Relaxed structures: I-4 InPS4(100) on P42/mnm MgF2(100)

2 cells of InPS4(100) on 7 of MgF2(100), with [010] along [01-1]; the film is strained by −0.6% and −4.3% in the plane and +2.2% along its normal. The learned potential PET-MAD placed the film on the substrate, for up to three pairs of terminations. DFT then relaxed up to 6 Å on each side of the interface, with the rest of the substrate held and the rest of the film rigid, and the same atoms of each slab alone.

The interface (112 F, 14 In, 56 Mg, 14 P and 56 S atoms), relaxed in r2SCAN+rVV10:
252
Lattice="3.0267 4.5863 0 -15.1333 9.1727 0 0 0 53.76" pbc="T T F"
F -0.001 1.638 6.941
F -9.081 6.224 6.941
F -6.054 6.224 6.941
F -3.028 6.224 6.941
F -0.001 6.224 6.941
F -12.108 10.811 6.941
F -9.081 10.811 6.941
Mg -1.514 2.237 7.923
Mg -10.594 6.823 7.923
Mg -7.567 6.823 7.923
Mg -4.541 6.823 7.923
Mg -1.514 6.823 7.923
Mg -13.621 11.409 7.923
Mg -10.594 11.409 7.923
F -3.027 3.308 8.77
F 0 3.308 8.77
F -12.107 7.894 8.77
F -9.08 7.894 8.77
F -6.054 7.894 8.77
F -3.027 7.894 8.77
F -12.107 12.48 8.77
F -1.514 0.953 9.383
F -7.567 5.539 9.383
F -4.541 5.539 9.383
F -1.514 5.539 9.383
F -13.621 10.126 9.383
F -10.594 10.126 9.383
F -7.567 10.126 9.383
Mg -0.001 0.003 10.261
Mg -6.054 4.589 10.261
Mg -3.027 4.589 10.261
Mg -0.001 4.589 10.261
Mg -12.107 9.176 10.261
Mg -9.081 9.176 10.261
Mg -6.054 9.176 10.261
F -4.54 3.659 11.15
F -1.514 3.659 11.15
F 1.513 3.659 11.15
F -10.594 8.246 11.15
F -7.567 8.246 11.15
F -4.54 8.246 11.15
F -10.594 12.832 11.15
F 0 1.375 11.67
F -9.08 5.961 11.67
F -6.053 5.961 11.67
F -3.027 5.961 11.67
F 0 5.961 11.67
F -12.107 10.547 11.67
F -9.08 10.547 11.67
Mg -1.513 2.293 12.571
Mg 1.513 2.293 12.571
Mg -10.593 6.88 12.571
Mg -7.567 6.88 12.571
Mg -4.54 6.88 12.571
Mg -1.513 6.879 12.571
Mg -10.593 11.466 12.571
F -3.027 3.198 13.476
F 0 3.198 13.476
F -12.107 7.784 13.476
F -9.08 7.784 13.476
F -6.053 7.784 13.476
F -3.027 7.784 13.476
F -12.107 12.371 13.476
F -7.567 5.491 13.959
F -4.54 5.491 13.959
F -1.513 5.491 13.959
F 1.513 5.491 13.959
F -13.62 10.078 13.959
F -10.593 10.078 13.959
F -7.567 10.078 13.959
Mg 0 0 14.864
Mg -6.053 4.586 14.864
Mg -3.027 4.586 14.864
Mg 0 4.586 14.864
Mg -12.107 9.173 14.864
Mg -9.08 9.173 14.864
Mg -6.053 9.173 14.864
F -4.54 3.682 15.769
F -1.513 3.681 15.769
F 1.513 3.681 15.769
F -13.62 8.268 15.769
F -10.593 8.268 15.769
F -7.567 8.268 15.769
F -4.54 8.268 15.769
F 0 1.388 16.253
F -9.08 5.975 16.253
F -6.053 5.975 16.253
F -3.027 5.975 16.253
F 0 5.975 16.253
F -12.107 10.561 16.253
F -9.08 10.561 16.253
Mg -1.513 2.293 17.157
Mg 1.513 2.293 17.157
Mg -10.593 6.88 17.157
Mg -7.567 6.88 17.157
Mg -4.54 6.88 17.157
Mg -1.513 6.879 17.157
Mg -10.593 11.466 17.157
F -3.027 3.198 18.062
F 0 3.198 18.062
F -12.107 7.784 18.062
F -9.08 7.784 18.062
F -6.053 7.784 18.062
F -3.027 7.784 18.062
F -12.107 12.371 18.062
F -7.567 5.491 18.546
F -4.54 5.491 18.546
F -1.513 5.491 18.546
F 1.513 5.491 18.546
F -13.62 10.078 18.546
F -10.593 10.078 18.546
F -7.567 10.078 18.546
Mg 0 0 19.451
Mg -6.053 4.586 19.451
Mg -3.027 4.586 19.451
Mg 0 4.586 19.451
Mg -12.107 9.173 19.451
Mg -9.08 9.173 19.451
Mg -6.053 9.173 19.451
F -4.541 3.665 20.33
F -1.502 3.653 20.325
F 1.503 3.654 20.343
F -10.588 8.248 20.337
F -7.566 8.243 20.347
F -4.547 8.245 20.34
F -10.594 12.832 20.343
F 0.006 1.348 20.891
F -9.075 5.947 20.887
F -6.052 5.939 20.901
F -3.031 5.946 20.897
F -0.005 5.953 20.869
F -12.111 10.523 20.891
F -9.083 10.536 20.886
Mg -1.507 2.292 21.739
Mg 1.507 2.28 21.772
Mg -10.59 6.901 21.76
Mg -7.567 6.874 21.777
Mg -4.547 6.898 21.778
Mg -1.511 6.922 21.762
Mg -10.596 11.48 21.782
F -2.977 3.296 22.55
F -9.065 7.846 22.637
F -6.074 7.849 22.639
F -12.091 7.859 22.616
F -3.046 7.887 22.589
F -12.146 12.447 22.574
F -0.007 3.241 22.659
F -1.523 1.023 23.244
F -1.484 5.612 23.211
F -7.553 10.195 23.232
F -7.567 5.624 23.321
F -4.542 5.664 23.321
F -13.634 10.216 23.336
F -10.617 10.19 23.259
Mg -2.999 4.574 24.005
Mg -6.05 4.512 24.138
Mg -0.002 4.559 24.09
Mg -12.128 9.096 24.145
Mg -6.058 9.118 24.105
Mg -9.078 9.17 24.059
Mg -12.129 13.675 24.058
F -4.462 3.623 24.716
F -10.658 12.766 24.816
F -10.545 8.45 25.021
F -4.564 8.38 25.022
F -1.532 4.038 25.119
F 1.501 3.976 25.104
F -7.589 8.64 25.143
S -1.703 6.681 26.816
S -8.887 11.327 26.84
S -5.413 5.465 26.915
S -12.614 10.104 26.88
P -5.185 3.812 27.901
P -12.48 8.448 27.885
In -2.169 5.448 28.848
In -9.606 10.084 28.791
S -11.176 12.324 28.952
S -3.793 7.667 29.069
S -3.85 3.898 29.545
S 0.527 2.191 29.596
S -7.06 6.776 29.649
S -11.247 8.544 29.59
S 0.006 5.388 30.032
S -7.493 9.977 30.08
In -14.425 9.276 30.943
P 0.226 3.618 31.027
In -6.926 4.689 31.001
P -7.349 8.205 31.078
S -1.374 3 32.155
S -8.972 7.591 32.172
S 1.794 3.906 32.315
S -5.81 8.483 32.404
S -9.304 11.317 32.549
S -1.731 6.729 32.552
S -5.32 5.315 32.821
S -12.887 9.901 32.821
P -5.114 3.611 33.922
P -12.681 8.198 33.922
In -1.677 4.69 33.954
In -9.243 9.276 33.954
S -3.72 7.612 35.009
S -11.287 12.199 35.009
S -3.635 3.942 35.291
S -11.202 8.528 35.291
S 0.523 2.142 35.434
S -7.044 6.729 35.434
S -0.023 5.315 35.703
S -7.59 9.901 35.703
P 0.183 3.611 36.804
In -6.973 4.69 36.836
P -7.384 8.198 36.804
In -14.54 9.276 36.836
S -1.45 3.026 37.891
S -9.017 7.612 37.891
S 1.662 3.942 38.173
S -5.905 8.528 38.173
S -1.747 6.729 38.316
S -9.314 11.315 38.316
S -5.32 5.315 38.585
S -12.887 9.901 38.585
P -5.114 3.611 39.686
In -1.677 4.69 39.718
P -12.681 8.198 39.686
In -9.243 9.276 39.718
S -3.72 7.612 40.773
S -11.287 12.199 40.773
S -3.635 3.942 41.055
S -11.202 8.528 41.055
S 0.523 2.142 41.198
S -7.044 6.729 41.198
S -0.107 5.322 41.521
S -7.674 9.909 41.521
P 0.157 3.601 42.575
In -6.949 4.677 42.618
P -7.41 8.187 42.575
In -14.516 9.264 42.618
S -1.44 2.91 43.664
S -9.006 7.497 43.664
S 1.656 3.915 43.929
S -5.911 8.502 43.929
S -1.806 6.834 44.058
S -9.373 11.42 44.058
S -5.381 5.277 44.508
S -12.947 9.863 44.508
In -2.699 4.734 44.776
In -10.266 9.32 44.776
P -5.365 3.491 45.668
P -12.931 8.078 45.668
S -3.898 7.634 46.686
S -11.465 12.22 46.686
S -3.656 3.753 46.804
S -11.223 8.339 46.804

The strained slab of I-4 InPS4(100) alone (14 In, 14 P and 56 S atoms), relaxed in r2SCAN+rVV10:
84
Lattice="3.0267 4.5863 0 -15.1333 9.1727 0 0 0 33.6" pbc="T T F"
S -1.629 6.77 6.774
S -9.195 11.355 6.775
S -5.345 5.451 6.88
S -12.911 10.036 6.881
P -5.099 3.859 7.911
P -12.664 8.444 7.911
In -2.117 5.498 8.803
In -9.683 10.083 8.803
S -3.707 7.671 9.081
S -11.273 12.256 9.082
S -3.745 3.905 9.54
S -11.311 8.49 9.541
S 0.505 2.174 9.649
S -7.062 6.761 9.648
S 0.026 5.381 10.04
S -7.539 9.968 10.04
In -6.919 4.68 11.015
In -14.485 9.265 11.015
P 0.192 3.615 11.061
P -7.376 8.201 11.06
S -1.426 3.012 12.165
S -8.994 7.598 12.165
S 1.729 3.914 12.386
S -5.839 8.502 12.384
S -1.75 6.726 12.574
S -9.317 11.312 12.574
S -5.335 5.31 12.845
S -12.902 9.896 12.845
P -5.129 3.607 13.946
P -12.696 8.193 13.946
In -1.692 4.685 13.978
In -9.259 9.271 13.978
S -3.735 7.608 15.033
S -11.302 12.194 15.033
S -3.65 3.937 15.314
S -11.217 8.523 15.314
S 0.507 2.137 15.457
S -7.059 6.724 15.457
S -0.039 5.31 15.727
S -7.605 9.896 15.727
P 0.167 3.607 16.828
P -7.399 8.193 16.828
In -6.989 4.685 16.86
In -14.555 9.271 16.86
S -1.465 3.021 17.915
S -9.032 7.608 17.915
S 1.646 3.937 18.196
S -5.92 8.523 18.196
S -1.763 6.724 18.339
S -9.329 11.31 18.339
S -5.335 5.31 18.608
S -12.902 9.896 18.608
P -5.129 3.607 19.71
In -1.692 4.685 19.742
P -12.696 8.193 19.71
In -9.259 9.271 19.742
S -3.735 7.608 20.797
S -11.302 12.194 20.797
S -3.65 3.937 21.078
S -11.217 8.523 21.078
S 0.507 2.137 21.221
S -7.059 6.724 21.221
S -0.122 5.317 21.545
S -7.689 9.904 21.545
P 0.142 3.596 22.599
In -6.964 4.672 22.642
P -7.425 8.183 22.599
In -14.531 9.259 22.642
S -1.455 2.906 23.687
S -9.022 7.492 23.687
S 1.641 3.911 23.953
S -5.926 8.497 23.953
S -1.821 6.829 24.081
S -9.388 11.415 24.081
S -5.396 5.272 24.532
S -12.963 9.859 24.532
In -2.714 4.729 24.8
In -10.281 9.315 24.8
P -5.38 3.487 25.691
P -12.947 8.073 25.691
S -3.913 7.629 26.709
S -11.48 12.216 26.709
S -3.671 3.748 26.827
S -11.238 8.335 26.827
